Relaxed structures: BeCu2SiSe4

The amount of As in BeCu2SiSe4 was varied, by putting it in place of one Se atom in cells of 40, 16 and 8 atoms. In each cell the atoms and the lattice relaxed.

BeCu2SiSe4 (I-42m), relaxed in LDA (VASP):
{"group": "I-42m", "cell": {"a": 5.259, "c": 10.948}, "sites": [["Be", "2a", 0, 0, 0], ["Cu", "4d", 0, 0.5, 0.25], ["Se", "8i", 0.2444, 0.2444, 0.8794], ["Si", "2b", 0, 0, 0.5]]}

BeCu2SiSe4 (I-42m), relaxed in HISS (our DFT code):
{"group": "I-42m", "cell": {"a": 5.285, "c": 11.296}, "sites": [["Be", "2a", 0, 0, 0], ["Cu", "4d", 0, 0.5, 0.25], ["Se", "8i", 0.2484, 0.2484, 0.884], ["Si", "2b", 0, 0, 0.5]]}

As substituting for Se in BeCu2SiSe4 (I-42m), 5% As, spin-polarized, relaxed in r2SCAN (our DFT code):
40
Lattice="-7.9619 2.6842 5.609 -2.6152 -7.9413 5.6114 2.6169 7.9397 5.6097" pbc="T T T"
Be -0.003 -0.001 0.015
Cu -2.654 -0.006 2.821
Cu 0.012 2.647 2.823
Se -3.982 1.367 4.247
Se -1.361 3.975 4.248
Se -1.323 -1.35 4.263
Be -2.61 -2.625 5.604
Si -5.296 0.038 5.599
Si -0.032 0.031 5.644
Be -2.66 2.657 5.593
Si -0.04 5.286 5.612
Se -1.32 -3.945 6.944
Se -3.911 -1.279 6.941
Se -6.654 1.351 6.947
As -1.392 1.392 6.933
Se -3.982 3.977 6.926
Se -1.372 6.635 6.94
Se -3.929 -6.627 6.956
Cu -5.258 -2.589 8.393
Cu -7.974 -0.007 8.396
Cu -2.578 0.06 8.417
Cu -0.07 2.591 8.415
Cu -5.3 2.659 8.411
Cu -2.683 5.299 8.424
Se -9.276 -3.956 9.902
Se -6.601 -1.283 9.885
Se -1.296 -1.322 9.908
Se -3.99 1.326 9.903
Se -6.607 4.002 9.877
Se -1.324 4.01 9.907
Se -4.02 6.621 9.896
Si -7.939 -2.613 11.234
Be -5.304 0.022 11.23
Si -2.652 2.661 11.238
Be -5.328 5.297 11.207
Se -6.606 1.331 12.531
Se -3.994 4.023 12.558
Se -6.672 6.587 12.553
Cu -7.93 0.043 14.031
Cu -5.33 2.682 14.011

As substituting for Se in BeCu2SiSe4 (I-42m), 5% As, spin-polarized, relaxed in PBEsol (our DFT code):
40
Lattice="-7.9327 2.6717 5.5472 -2.6051 -7.9046 5.5505 2.6075 7.9024 5.5483" pbc="T T T"
Be -0.002 -0.002 0.012
Cu -2.642 -0.007 2.79
Cu 0.012 2.633 2.791
Se -1.324 -1.352 4.204
Se -3.956 1.371 4.183
Se -1.363 3.946 4.186
Be -2.604 -2.61 5.544
Si -5.275 0.034 5.533
Be -2.652 2.645 5.53
Si -0.041 0.042 5.592
Si -0.034 5.261 5.55
Se -3.904 -6.607 6.894
Se -1.325 -3.917 6.883
Se -3.89 -1.286 6.877
Se -6.638 1.353 6.882
As -1.399 1.398 6.883
Se -3.953 3.946 6.864
Se -1.376 6.615 6.877
Cu -5.24 -2.581 8.303
Cu -7.942 -0.004 8.306
Cu -2.584 0.049 8.34
Cu -5.281 2.646 8.316
Cu -0.055 2.588 8.341
Cu -2.669 5.274 8.331
Se -9.247 -3.947 9.777
Se -6.567 -1.268 9.761
Se -1.28 -1.304 9.779
Se -3.989 1.308 9.779
Se -6.575 3.989 9.753
Se -1.308 4 9.782
Se -4.015 6.579 9.766
Si -7.908 -2.602 11.113
Be -5.285 0.021 11.108
Si -2.643 2.647 11.113
Be -5.31 5.276 11.082
Se -6.576 1.318 12.406
Se -3.99 4.014 12.433
Se -6.634 6.547 12.429
Cu -7.9 0.041 13.876
Cu -5.308 2.667 13.855

As substituting for Se in BeCu2SiSe4 (I-42m), 5% As, spin-polarized, relaxed in HISS (our DFT code):
40
Lattice="-7.9205 2.6823 5.6761 -2.5882 -7.8909 5.6762 2.5882 7.8909 5.6761" pbc="T T T"
Cu -2.642 0.001 2.856
Cu 0.006 2.635 2.857
Se -1.305 -1.341 4.327
Se -3.976 1.364 4.319
Se -1.359 3.968 4.317
Be -2.668 2.665 5.635
Be -2.585 -2.601 5.674
Si -0.006 0.004 5.673
Si -5.261 0.052 5.673
Be -7.921 2.676 5.703
Si -0.057 5.25 5.68
As -1.379 1.376 6.946
Se -3.907 -6.573 7.007
Se -1.296 -3.926 6.991
Se -3.855 -1.216 6.996
Se -6.615 1.335 7.006
Se 1.224 3.851 6.998
Se -3.978 3.97 6.97
Se -1.37 6.59 6.989
Cu -5.206 -2.536 8.485
Cu -7.944 -0.023 8.487
Cu -5.27 2.648 8.509
Cu -2.683 5.274 8.527
Cu -2.526 0.102 8.555
Cu -0.12 2.548 8.55
Se -6.57 -1.269 10.026
Se -6.575 3.985 10.013
Se -9.217 -3.918 10.053
Se -1.284 -1.326 10.065
Se -3.961 1.338 10.055
Se -1.336 3.992 10.063
Se -3.999 6.596 10.057
Be -5.307 5.273 11.348
Si -7.892 -2.581 11.359
Be -5.273 0.026 11.357
Si -2.646 2.659 11.382
Se -6.574 1.341 12.645
Se -3.964 4.013 12.683
Cu -7.879 0.053 14.201
Cu -5.311 2.688 14.175

As substituting for Se in BeCu2SiSe4 (I-42m), 5% As, spin-polarized, relaxed in HSE06 (our DFT code):
40
Lattice="-7.9459 2.6897 5.6889 -2.5973 -7.9179 5.6904 2.5982 7.9169 5.6893" pbc="T T T"
Be -0.002 -0.006 0.026
Cu -2.65 -0.001 2.864
Cu 0.008 2.642 2.865
Se -1.313 -1.349 4.335
Se -3.984 1.373 4.324
Se -1.368 3.975 4.322
Be -2.677 2.674 5.65
Be -2.593 -2.611 5.687
Si -0.012 0.01 5.695
Si -5.279 0.052 5.684
Si -0.056 5.268 5.693
Se -3.914 -6.601 7.031
Se -1.306 -3.934 7.015
Se -3.868 -1.232 7.018
Se -6.642 1.344 7.027
As -1.391 1.388 6.972
Se 1.241 3.862 7.02
Se -3.985 3.977 6.993
Se -1.378 6.616 7.012
Cu -5.225 -2.548 8.506
Cu -7.968 -0.022 8.508
Cu -5.286 2.655 8.529
Cu -2.69 5.29 8.547
Cu -2.534 0.098 8.565
Cu -0.115 2.554 8.561
Se -6.586 -1.271 10.045
Se -6.591 4 10.033
Se -9.251 -3.937 10.072
Se -1.284 -1.326 10.084
Se -3.977 1.334 10.073
Se -1.333 4.008 10.081
Se -4.015 6.612 10.073
Si -7.917 -2.591 11.389
Be -5.289 0.025 11.386
Si -2.652 2.664 11.407
Be -5.323 5.288 11.373
Se -6.59 1.34 12.68
Se -3.981 4.028 12.718
Cu -7.904 0.052 14.234
Cu -5.328 2.694 14.207

As substituting for Se in BeCu2SiSe4 (I-42m), 12.5% As, relaxed in r2SCAN (our DFT code):
16
Lattice="-2.6649 2.6649 5.6399 2.6646 -2.6646 5.6397 5.234 5.234 0" pbc="T T T"
Be -0.002 0.002 0.005
Cu -0.02 2.614 2.839
Cu 2.62 5.254 2.839
Se 1.338 1.321 4.309
Se 3.913 3.896 4.309
Be 2.636 2.598 5.628
Si -0.039 0.039 5.7
Se 1.35 -1.35 6.954
Se 3.946 1.288 6.976
As -1.399 1.399 6.993
Se 1.31 3.924 6.981
Cu -0.047 2.619 8.434
Cu 2.615 5.281 8.434
Se 1.298 1.293 9.921
Se 3.941 3.936 9.921
Si 2.615 2.619 11.273

As substituting for Se in BeCu2SiSe4 (I-42m), 12.5% As, relaxed in PBEsol (our DFT code):
16
Lattice="-2.654 2.654 5.59 2.6554 -2.6554 5.5913 5.1984 5.1984 0" pbc="T T T"
Cu -0.02 2.597 2.811
Cu 2.601 5.219 2.811
Se 1.337 1.32 4.259
Se 3.878 3.861 4.259
Be 2.649 -2.649 5.585
Be 2.617 2.582 5.583
Si -0.044 0.044 5.655
Se 1.355 -1.355 6.901
Se 3.916 1.282 6.927
As -1.407 1.407 6.946
Se 1.31 3.889 6.93
Cu -0.043 2.612 8.378
Cu 2.587 5.242 8.378
Se 1.282 1.271 9.813
Se 3.928 3.916 9.813
Si 2.603 2.595 11.173

As substituting for Se in BeCu2SiSe4 (I-42m), 12.5% As, relaxed in HSE06 (our DFT code):
16
Lattice="-2.6646 2.6646 5.731 2.6619 -2.6619 5.7284 5.1941 5.1941 0" pbc="T T T"
Cu -0.031 2.601 2.892
Cu 2.593 5.225 2.892
Se 1.329 1.312 4.399
Se 3.882 3.865 4.399
Be 2.652 -2.652 5.728
Si 5.251 -0.057 5.72
Be 2.618 2.576 5.72
Si -0.031 0.031 5.781
Se 1.345 -1.345 7.036
Se 3.926 1.268 7.058
As -1.398 1.398 7.072
Se 1.283 3.911 7.067
Cu -0.063 2.607 8.583
Cu 2.588 5.257 8.583
Se 1.285 1.284 10.101
Se 3.91 3.91 10.101

As substituting for Se in BeCu2SiSe4 (I-42m), 25% As, relaxed in r2SCAN (our DFT code):
8
Lattice="-5.2391 0.137 -0.0011 0.137 -5.2391 0.0011 -2.5499 -2.5521 5.7158" pbc="T T T"
Si -2.592 -2.51 0.046
Se -1.183 -3.919 1.338
As -3.952 -1.15 1.36
Cu -2.482 -5.204 2.857
Cu -5.137 -2.483 2.856
Se -6.384 -6.408 4.348
Se -3.796 -3.82 4.348
Be -7.769 -2.435 5.708

As substituting for Se in BeCu2SiSe4 (I-42m), 25% As, relaxed in PBEsol (our DFT code):
8
Lattice="-5.2028 0.147 -0.0013 0.147 -5.2028 0.0013 -2.5266 -2.5292 5.6786" pbc="T T T"
Si -2.572 -2.484 0.049
Se -1.156 -3.9 1.33
As -3.935 -1.121 1.361
Cu -2.442 -5.159 2.856
Cu -5.099 -2.467 2.855
Se -6.331 -6.362 4.298
Se -3.749 -3.781 4.298
Be -7.72 -2.392 5.666

As substituting for Se in BeCu2SiSe4 (I-42m), 25% As, relaxed in LDA (VASP):
8
Lattice="-5.1686 0.1474 0.0002 0.1474 -5.1686 -0.0002 -2.5109 -2.5102 5.6297" pbc="T T T"
Si -2.553 -2.468 0.047
Se -1.143 -3.879 1.322
As -3.913 -1.109 1.357
Cu -2.424 -5.12 2.835
Cu -5.07 -2.45 2.835
Se -6.292 -6.322 4.253
Se -3.72 -3.75 4.253
Be -7.671 -2.371 5.618

As substituting for Se in BeCu2SiSe4 (I-42m), 25% As, relaxed in HSE06 (our DFT code):
8
Lattice="-5.2112 0.1849 -0.0028 0.1849 -5.2112 0.0028 -2.5102 -2.516 5.8111" pbc="T T T"
Si -2.55 -2.477 0.042
Se -1.144 -3.882 1.333
As -3.92 -1.106 1.343
Cu -2.424 -5.163 2.926
Cu -5.075 -2.417 2.923
Se -6.289 -6.318 4.438
Se -3.734 -3.764 4.438
Be -7.708 -2.345 5.799
